Relaxed structures from a DFT study of the Σ17 (410)[001] symmetric tilt grain boundary in rutile TiO2

They can include metastable forms and reference structures, such as a clean host or a free molecule. Learned potentials proposed many of the starting structures, and made any amorphous part.

One form of the boundary (116 O and 58 Ti atoms), relaxed in r2SCAN:
174
Lattice="2.953 0 0 0 18.951 0 0.0537 1.2684 33.9461" pbc="T T T"
Ti 1.477 0 0
Ti 2.952 7.263 0.461
O 2.952 13.437 0.531
O 2.953 1.089 0.627
O 1.477 3.424 0.567
O 1.476 11.056 0.552
Ti 1.475 14.572 1.04
O 1.478 6.552 1.576
O 2.952 8.913 1.577
Ti 2.955 2.751 1.765
O 2.953 15.634 1.807
O 1.477 17.974 1.763
Ti 1.475 9.893 2.335
O 2.954 4.459 2.678
O 1.478 2.105 2.761
Ti 2.953 17.3 2.805
O 2.952 11.131 2.863
O 1.475 13.495 2.876
Ti 1.477 5.622 3.257
Ti 2.952 12.74 3.793
O 2.954 6.692 3.896
O 1.475 9.061 3.941
O 1.477 16.61 3.929
O 2.954 18.973 3.922
Ti 1.477 1.059 4.649
O 1.481 4.707 5.027
O 1.474 12.087 4.996
O 2.953 14.485 5.014
O 2.955 2.276 5.135
Ti 2.952 8.205 5.146
Ti 1.477 15.551 5.53
Ti 2.958 3.961 6.055
O 1.475 7.665 6.058
O 2.948 9.994 6.154
O 2.953 16.686 6.267
O 1.476 19.161 6.291
Ti 1.47 11.107 6.585
O 1.483 3.433 7.18
O 2.95 12.224 7.279
Ti 2.951 18.174 7.35
O 1.481 14.664 7.383
O 2.961 5.488 7.554
Ti 2.958 13.819 8.285
O 1.475 17.804 8.374
Ti 1.485 4.849 8.577
O 1.448 10.192 8.617
O 1.496 1.507 9.223
O 1.484 12.965 9.297
O 2.964 3.851 9.447
Ti 2.931 9.996 9.779
O 2.963 14.892 10.025
Ti 0.02 2.097 10.126
O 1.485 6.058 10.16
O 2.94 8.345 10.236
Ti 1.491 13.982 10.888
O 1.403 10.59 11.203
O 0.022 19.285 11.222
Ti 0.094 6.738 11.254
O 1.496 2.718 11.478
O 2.963 12.901 11.626
Ti 1.499 18.51 12.136
O 0.02 4.97 12.311
O 1.484 7.356 12.403
O 1.5 15.038 12.546
Ti 0.18 11.248 12.582
O 0.024 17.281 12.574
Ti 1.497 3.867 12.855
O 2.97 9.476 13.445
O 1.546 11.785 13.615
Ti 0.026 15.63 13.622
O 1.5 0.519 13.662
O 0.022 2.858 13.786
Ti 1.508 8.389 14.119
O 0.037 13.958 14.64
O 1.496 4.99 14.743
O 1.503 16.318 14.721
Ti 0.024 1.302 14.806
O 2.971 7.326 14.79
Ti 1.517 12.948 15.441
Ti 2.976 5.57 15.747
O 0.027 18.426 15.745
O 1.501 1.81 15.862
O 1.501 9.457 15.858
O 0.037 11.816 15.972
Ti 1.504 17.334 16.339
O 2.977 3.942 16.86
O 1.494 6.297 16.929
Ti 0.027 10.11 16.973
O 1.513 13.922 17.018
O 0.03 16.278 17.087
Ti 1.503 2.885 17.607
O 2.969 8.404 17.974
O 1.505 10.763 18.088
O 1.506 18.409 18.084
O 2.979 1.793 18.201
Ti 0.031 14.65 18.199
Ti 1.489 7.272 18.505
Ti 2.982 18.917 19.14
O 1.504 3.902 19.225
O 0.035 12.894 19.157
O 1.51 15.23 19.203
O 2.97 6.261 19.306
Ti 1.499 11.831 19.827
O 0.032 17.362 20.16
Ti 2.981 4.589 20.324
O 1.46 8.434 20.331
O 1.506 19.7 20.285
O 0.037 10.743 20.502
Ti 1.509 16.352 21.091
O 2.983 2.939 21.372
O 1.507 5.182 21.4
Ti 2.826 8.972 21.364
O 1.523 12.863 21.543
O 0.034 15.25 21.635
Ti 1.507 1.709 21.81
O 0.044 7.319 22.32
O 1.511 17.501 22.468
O 2.984 0.934 22.724
O 1.604 9.629 22.743
Ti 2.913 13.481 22.692
Ti 1.516 6.237 23.059
O 0.067 11.874 23.71
O 1.522 14.162 23.786
Ti 2.987 18.122 23.82
O 0.043 5.327 23.921
Ti 0.075 10.223 24.167
O 0.043 16.369 24.499
O 1.522 7.254 24.649
O 1.51 18.712 24.723
O 1.559 10.027 25.329
Ti 1.522 15.37 25.369
O 1.532 2.415 25.572
Ti 0.049 6.4 25.661
O 0.046 14.732 26.392
Ti 0.056 2.045 26.596
O 1.526 5.555 26.563
O 0.057 7.995 26.667
O 1.524 16.787 26.766
Ti 1.537 9.113 27.361
O 1.53 1.058 27.655
O 0.053 3.534 27.679
O 0.059 10.225 27.792
O 1.532 12.555 27.889
Ti 0.048 16.258 27.891
Ti 1.53 4.668 28.416
Ti 0.055 12.014 28.801
O 0.051 17.943 28.811
O 0.053 5.734 28.932
O 1.526 15.512 28.919
O 1.533 8.132 28.95
Ti 1.529 19.16 29.297
O 0.053 1.246 30.024
O 1.53 3.61 30.017
O 1.531 11.158 30.005
O 0.053 13.527 30.05
Ti 0.054 7.479 30.153
Ti 1.53 14.597 30.69
Ti 0.054 2.919 31.141
O 1.532 6.724 31.07
O 0.055 9.089 31.083
O 1.529 18.114 31.185
O 0.052 15.761 31.268
Ti 1.531 10.326 31.611
O 0.054 4.586 32.139
O 1.53 2.245 32.183
Ti 0.052 17.468 32.181
O 0.054 11.307 32.369
O 1.529 13.668 32.37
Ti 1.531 5.647 32.906
O 0.054 19.13 33.32
O 0.054 6.782 33.416
O 1.531 9.163 33.394
O 1.53 16.795 33.379
Ti 0.055 12.957 33.485

One form of the boundary (116 O and 58 Ti atoms), relaxed in r2SCAN:
174
Lattice="2.953 0 0 0 18.951 0 0 1.1927 34.0638" pbc="T T T"
Ti 1.477 0 0
Ti 0 7.29 0.481
O 1.477 11.064 0.541
O 0 13.435 0.513
O 0 1.093 0.623
O 1.477 3.438 0.574
Ti 1.477 14.529 1.061
O 1.477 6.558 1.597
O 0 8.923 1.565
Ti 0 2.761 1.741
O 0 15.643 1.794
O 1.477 17.985 1.76
Ti 1.477 9.917 2.342
O 0 4.464 2.704
O 1.477 2.114 2.76
O 1.477 13.518 2.849
Ti 0 17.275 2.778
O 0 11.131 2.857
Ti 1.477 5.625 3.255
Ti 0 12.744 3.825
O 0 6.689 3.922
O 1.477 9.045 3.921
O 1.477 16.628 3.92
O 0 18.995 3.92
Ti 1.477 1.059 4.612
O 1.477 12.132 4.966
O 0 14.517 5.009
O 0 2.307 5.135
O 1.477 4.721 5.069
Ti 0 8.214 5.138
Ti 1.477 15.576 5.529
Ti 0 3.945 6.041
O 1.477 7.709 6.077
O 0 10.045 6.068
O 1.477 0.244 6.277
O 0 16.719 6.253
Ti 1.477 11.079 6.629
O 1.477 3.45 7.222
O 0 12.294 7.213
Ti 0 18.206 7.332
O 1.477 14.711 7.387
O 0 5.521 7.635
Ti 0 13.815 8.24
O 1.477 10.265 8.426
O 1.477 17.845 8.363
Ti 1.477 4.83 8.588
O 1.477 1.517 9.286
O 1.477 13.008 9.287
O 0 3.853 9.516
Ti 1.477 9.441 9.934
O 0 8.367 10.142
O 0 14.929 10.071
Ti 0 2.106 10.182
O 1.477 6.06 10.245
Ti 1.477 14.01 10.853
O 0 19.283 11.288
Ti 0 6.547 11.398
O 1.477 10.577 11.406
O 1.477 2.713 11.556
O 0 12.904 11.64
Ti 1.477 18.492 12.186
O 0 4.962 12.405
O 1.477 7.391 12.408
Ti 0 11.306 12.587
O 1.477 15.009 12.595
O 0 17.258 12.617
Ti 1.477 3.752 13.005
O 0 9.463 13.533
Ti 0 15.591 13.648
O 1.477 0.489 13.726
O 1.477 11.801 13.671
O 0 2.825 13.855
Ti 1.477 8.423 14.156
O 0 13.94 14.705
O 1.477 4.956 14.82
O 0 7.289 14.822
O 1.477 16.296 14.768
Ti 0 1.173 14.93
Ti 1.477 12.898 15.465
Ti 0 5.621 15.786
O 0 18.403 15.808
O 1.477 1.778 15.925
O 1.477 9.417 15.919
O 0 11.773 16.024
Ti 1.477 17.225 16.408
O 0 3.906 16.938
O 1.477 6.276 16.988
Ti 0 10.072 17.032
O 1.477 13.868 17.076
O 0 16.237 17.126
Ti 1.477 2.919 17.656
O 0 8.37 18.04
O 1.477 10.727 18.145
O 1.477 18.365 18.139
O 0 1.741 18.256
Ti 0 14.523 18.278
Ti 1.477 7.246 18.599
Ti 0 18.971 19.134
O 0 12.855 19.242
O 1.477 15.187 19.244
O 1.477 3.847 19.296
O 0 6.204 19.359
Ti 1.477 11.721 19.908
O 0 17.319 20.208
O 1.477 19.654 20.338
Ti 0 4.553 20.416
O 1.477 8.343 20.393
O 0 10.681 20.531
Ti 1.477 16.392 21.059
O 0 2.886 21.447
O 1.477 5.135 21.468
Ti 0 8.837 21.477
O 1.477 12.753 21.656
O 0 15.182 21.658
Ti 1.477 1.651 21.877
O 0 7.24 22.424
O 1.477 17.43 22.508
O 1.477 9.567 22.658
Ti 0 13.596 22.665
O 0 0.86 22.776
Ti 1.477 6.133 23.211
O 1.477 14.084 23.818
O 0 11.776 23.922
Ti 0 18.038 23.882
O 0 5.215 23.993
Ti 1.477 10.702 24.13
O 0 16.29 24.548
O 1.477 7.135 24.776
O 1.477 18.627 24.778
Ti 1.477 15.314 25.476
O 1.477 9.879 25.638
O 1.477 2.299 25.701
Ti 0 6.329 25.824
O 0 14.623 26.429
Ti 0 1.937 26.732
O 1.477 5.433 26.676
O 1.477 16.693 26.842
O 0 7.85 26.851
Ti 1.477 9.065 27.434
O 0 3.425 27.81
O 1.477 19.9 27.786
O 0 10.099 27.996
O 1.477 12.435 27.987
Ti 0 16.199 28.023
Ti 1.477 4.568 28.535
Ti 0 11.93 28.926
O 0 17.836 28.929
O 1.477 15.423 28.995
O 0 5.627 29.054
O 1.477 8.011 29.098
Ti 1.477 19.084 29.452
O 0 1.149 30.144
O 1.477 3.516 30.144
O 1.477 11.099 30.143
O 0 13.455 30.142
Ti 0 7.399 30.239
Ti 1.477 14.518 30.809
O 1.477 6.626 31.215
O 0 9.012 31.207
Ti 0 2.869 31.285
O 1.477 18.029 31.304
O 0 15.68 31.359
Ti 1.477 10.226 31.722
O 1.477 2.159 32.304
O 0 4.5 32.27
Ti 0 17.382 32.322
O 0 11.22 32.499
O 1.477 13.586 32.467
Ti 1.477 5.615 33.003
O 0 19.05 33.441
O 1.477 9.08 33.522
O 1.477 16.706 33.49
O 0 6.709 33.55
Ti 0 12.853 33.583

One form of the boundary (116 O and 58 Ti atoms), relaxed in r2SCAN:
174
Lattice="2.953 0 0 0 18.951 0 0 0.639 34.1917" pbc="T T T"
Ti 1.477 0 0
Ti 0 7.205 0.491
O 1.477 11.096 0.513
O 0 13.477 0.455
O 0 1.084 0.64
O 1.477 3.39 0.656
Ti 1.477 14.65 0.955
O 1.477 6.537 1.647
O 0 8.924 1.56
O 0 15.664 1.733
Ti 0 2.707 1.847
O 1.477 17.984 1.779
Ti 1.477 9.889 2.295
O 1.477 2.05 2.823
O 0 4.421 2.758
O 0 11.159 2.807
O 1.477 13.548 2.777
Ti 0 17.319 2.833
Ti 1.477 5.596 3.328
Ti 0 12.797 3.652
O 1.477 9.066 3.911
O 1.477 16.56 3.917
O 0 6.667 3.96
O 0 18.923 3.975
Ti 1.477 1.03 4.734
O 1.477 12.128 4.864
O 0 14.445 4.986
O 1.477 4.679 5.123
Ti 0 8.238 5.148
O 0 2.224 5.186
Ti 1.477 15.503 5.536
O 1.477 7.717 6.079
O 0 10.036 6.09
Ti 0 3.933 6.159
O 0 16.634 6.253
O 1.477 0.153 6.358
Ti 1.477 11.218 6.406
O 1.477 3.294 7.229
O 0 12.231 7.182
O 1.477 14.624 7.413
Ti 0 18.086 7.391
O 0 5.312 7.708
Ti 0 13.771 8.341
O 1.477 17.651 8.385
Ti 1.477 4.596 8.729
O 0 9.991 9.015
O 1.477 12.816 9.247
O 1.477 1.258 9.325
O 0 3.58 9.536
Ti 1.477 9.34 9.928
O 0 14.649 10.124
Ti 0 1.817 10.255
O 1.477 5.761 10.316
O 0 8.041 10.45
Ti 1.477 13.639 10.94
O 0 19.005 11.33
Ti 0 6.448 11.418
O 1.477 10.269 11.504
O 1.477 2.438 11.587
O 0 12.569 11.641
Ti 1.477 18.214 12.253
O 0 4.651 12.468
O 1.477 7.036 12.572
O 1.477 14.707 12.623
Ti 0 10.93 12.716
O 0 16.979 12.662
Ti 1.477 3.562 13.002
O 0 9.179 13.611
O 1.477 11.524 13.728
Ti 0 15.306 13.695
O 1.477 19.159 13.784
O 0 2.536 13.915
Ti 1.477 8.072 14.271
O 0 13.66 14.751
O 1.477 16.009 14.8
Ti 0 0.991 14.945
O 1.477 4.669 14.886
O 0 7.015 14.94
Ti 1.477 12.634 15.541
Ti 0 5.255 15.894
O 0 18.108 15.855
O 1.477 1.499 15.999
O 1.477 9.139 15.993
O 0 11.502 16.083
Ti 1.477 17.007 16.428
O 0 3.633 17.011
O 1.477 5.98 17.066
Ti 0 9.795 17.096
O 1.477 13.61 17.126
O 0 15.958 17.181
Ti 1.477 2.583 17.764
O 0 8.088 18.109
O 1.477 10.451 18.199
O 1.477 18.092 18.193
O 0 1.482 18.337
Ti 0 14.335 18.298
Ti 1.477 6.956 18.651
Ti 0 18.599 19.247
O 0 12.575 19.252
O 1.477 14.921 19.306
O 1.477 3.581 19.391
O 0 5.93 19.441
Ti 1.477 11.518 19.921
O 0 17.054 20.276
O 1.477 0.431 20.408
Ti 0 4.284 20.496
O 1.477 8.066 20.463
O 0 10.411 20.581
Ti 1.477 16.028 21.19
O 0 2.611 21.53
Ti 0 8.66 21.475
O 1.477 4.883 21.569
O 1.477 12.554 21.62
O 0 14.939 21.724
Ti 1.477 1.376 21.938
O 0 7.021 22.551
O 1.477 17.152 22.605
O 1.477 9.321 22.688
Ti 0 13.142 22.774
O 0 0.585 22.862
Ti 1.477 5.951 23.252
O 0 11.549 23.742
O 1.477 13.829 23.875
Ti 0 17.773 23.937
O 0 4.941 24.068
Ti 1.477 10.25 24.264
O 0 16.01 24.656
O 1.477 6.774 24.944
O 1.477 18.332 24.867
O 0 9.599 25.177
Ti 1.477 14.994 25.462
O 1.477 1.939 25.807
Ti 0 5.819 25.851
O 0 14.278 26.483
Ti 0 1.504 26.8
O 1.477 4.966 26.779
O 0 7.359 27.01
O 1.477 16.296 26.963
Ti 1.477 8.372 27.786
O 1.477 19.437 27.834
O 0 2.956 27.938
Ti 0 15.657 28.033
O 0 9.554 28.101
O 1.477 11.873 28.112
Ti 1.477 4.087 28.656
Ti 0 11.352 29.044
O 0 17.366 29.006
O 1.477 14.911 29.069
O 0 5.145 29.206
O 1.477 7.462 29.328
Ti 1.477 18.56 29.457
O 0 0.667 30.216
O 0 12.923 30.232
O 1.477 3.03 30.274
O 1.477 10.524 30.281
Ti 0 6.793 30.54
Ti 1.477 13.995 30.864
Ti 0 2.271 31.359
O 1.477 6.042 31.415
O 0 8.431 31.384
O 0 15.169 31.434
O 1.477 17.54 31.369
Ti 1.477 9.701 31.897
Ti 0 16.883 32.345
O 1.477 1.606 32.413
O 0 3.926 32.459
O 1.477 13.053 32.545
O 0 10.666 32.631
Ti 1.477 4.94 33.237
O 1.477 16.2 33.535
O 0 18.506 33.552
O 0 6.113 33.737
O 1.477 8.494 33.679
Ti 0 12.385 33.701

One form of the boundary (124 O and 62 Ti atoms), relaxed in r2SCAN:
186
Lattice="2.953 0 0 0 18.951 0 0.0225 -8.1624 35.3613" pbc="T T T"
Ti 0 0 0
O 2.953 12.863 0.028
O 1.478 3.713 0.059
Ti 1.476 7.104 0.777
O 1.476 10.651 1.049
O 2.953 1.615 1.131
Ti 0.002 14.526 1.061
O 1.476 18.264 1.054
O 2.953 8.256 1.282
Ti 1.476 2.751 1.719
Ti 2.953 10.101 2.078
O 1.476 13.895 2.107
O 2.95 16.223 2.119
O 1.476 6.103 2.343
O 2.953 3.791 2.411
Ti 1.549 17.336 2.758
O 2.953 11.745 3.108
O 1.477 9.383 3.276
O 2.951 -0.555 3.459
O 1.475 1.799 3.567
Ti 2.952 5.393 3.559
Ti 1.478 12.836 3.836
O 2.953 7.206 4.331
O 2.953 13.897 4.463
O 1.477 16.247 4.452
Ti 2.953 1.15 4.61
O 1.476 4.805 4.573
Ti 1.476 8.363 4.806
O 1.477 11.765 5.443
Ti 2.955 15.693 5.499
O 2.953 9.358 5.605
O 1.475 0.36 5.656
O 2.951 2.651 5.881
Ti 2.955 11.054 6.539
O 1.477 14.861 6.594
O 2.952 17.174 6.588
Ti 1.475 3.75 6.659
O 1.476 7.19 6.657
O 2.951 4.902 6.963
Ti 1.475 -0.556 7.328
O 1.478 10.561 7.636
O 2.953 12.708 7.619
Ti 2.954 6.878 7.7
O 2.952 0.316 8.035
Ti 1.477 13.853 8.086
O 2.956 8.595 8.446
O 1.474 3.102 8.471
O 1.476 -2.036 8.895
O 2.953 14.642 9.03
O 0.011 6.133 9.329
Ti 1.483 9.582 9.371
Ti 2.947 2.468 9.754
Ti 2.954 16.425 9.892
O 2.958 10.508 10.156
O 1.472 1.459 10.331
O 1.484 8.124 10.552
O 2.956 -0.809 10.725
Ti 0.008 6.923 11.014
O 2.942 3.522 11.282
O 1.484 12.555 11.289
O 0.016 15.6 11.468
O 1.484 5.861 11.642
Ti 1.481 -0.127 11.799
Ti 2.96 11.683 11.933
Ti 1.548 4.185 12.61
O 1.485 10.399 12.626
O 2.958 0.725 12.682
O 0.01 8.004 12.734
O 1.485 -1.625 12.837
Ti 0.011 -2.942 13.283
O 0.024 4.837 13.598
Ti 1.487 8.852 13.612
O 1.484 2.64 13.737
O 0.009 12.581 13.711
O 1.487 14.938 13.808
Ti 0.013 1.541 14.463
O 1.491 6.952 14.766
O 0.011 9.397 14.818
Ti 1.502 13.144 14.87
O 0.01 -1.929 15.033
O 1.485 0.449 15.028
Ti 0.02 5.974 15.385
O 1.488 11.506 15.843
O 2.963 13.878 15.928
Ti 1.469 -1.279 16.094
O 2.962 2.519 16.127
O 1.488 4.794 16.059
Ti 0.014 10.336 16.488
O 1.488 -2.977 17.082
O 0.013 6.905 17.094
O 1.489 9.289 17.145
O 0.011 -0.599 17.168
Ti 1.486 3.245 17.164
Ti 0.011 -4.081 17.681
O 1.487 1.499 18.216
Ti 1.489 7.543 18.197
O 0.011 11.388 18.194
O 2.962 3.884 18.267
O 1.488 13.765 18.279
Ti 2.961 0.452 18.873
O 0.013 8.27 19.234
O 1.487 5.995 19.303
Ti 1.507 12.067 19.267
O 0.013 -3.089 19.433
O 1.488 -0.717 19.518
Ti 2.956 4.815 19.977
O 1.49 10.34 20.333
O 2.966 12.718 20.328
Ti 1.474 -2.356 20.491
O 2.965 1.391 20.543
O 1.484 3.837 20.596
Ti 2.963 9.248 20.898
O 1.488 -4.15 21.553
O 1.491 8.149 21.624
O 0.014 -1.792 21.651
Ti 1.488 1.937 21.749
O 2.952 5.952 21.763
Ti 2.964 13.73 22.078
O 1.49 12.414 22.524
O 2.966 2.785 22.628
O 1.491 0.389 22.735
O 0.018 10.063 22.679
Ti 1.427 6.603 22.752
Ti 0.016 -0.895 23.429
Ti 1.495 10.915 23.562
O 1.492 4.928 23.719
O 2.959 -4.811 23.893
O 1.492 -1.766 24.073
O 0.034 7.267 24.079
Ti 2.967 3.866 24.347
O 0.019 11.597 24.636
O 1.492 2.665 24.81
O 1.503 9.33 25.03
O 0.017 0.281 25.205
Ti 0.022 -5.637 25.469
Ti 0.028 8.32 25.607
Ti 1.493 1.206 25.991
O 2.964 4.656 26.033
O 0.023 -3.853 26.331
O 1.5 12.825 26.466
O 0.019 2.193 26.915
O 1.502 7.686 26.89
Ti 1.499 -3.065 27.275
O 0.024 10.473 27.326
O 0.022 -1.92 27.742
O 1.497 0.228 27.726
Ti 0.022 3.91 27.661
Ti 1.501 11.345 28.034
O 0.024 5.886 28.398
O 1.499 3.599 28.704
Ti 1.501 7.039 28.702
O 0.023 -6.385 28.774
O 1.499 -4.072 28.768
Ti 0.02 -0.265 28.822
O 0.024 8.138 29.48
O 1.501 10.429 29.705
O 0.023 1.43 29.756
Ti 0.021 -4.905 29.862
O 1.498 -0.976 29.919
Ti 1.499 2.426 30.555
O 1.5 5.983 30.788
Ti 0.022 9.638 30.752
O 1.498 -5.459 30.909
O 0.022 -3.109 30.898
O 0.023 3.583 31.03
Ti 1.497 -2.047 31.525
Ti 0.024 5.396 31.802
O 1.501 8.99 31.795
O 0.025 11.343 31.902
O 1.499 1.406 32.085
O 0.023 -0.956 32.254
Ti 1.427 -6.547 32.603
O 0.023 6.998 32.95
O 1.499 4.686 33.018
O 0.025 -5.435 33.242
O 1.5 -3.107 33.254
Ti 0.023 0.688 33.283
Ti 1.5 8.038 33.642
O 0.022 2.532 34.079
O 0.023 9.173 34.23
O 1.499 -7.475 34.307
Ti 2.974 -3.737 34.3
O 1.499 0.137 34.312
Ti 1.499 3.684 34.584
O 0.023 -2.074 35.334
O 1.498 7.075 35.302
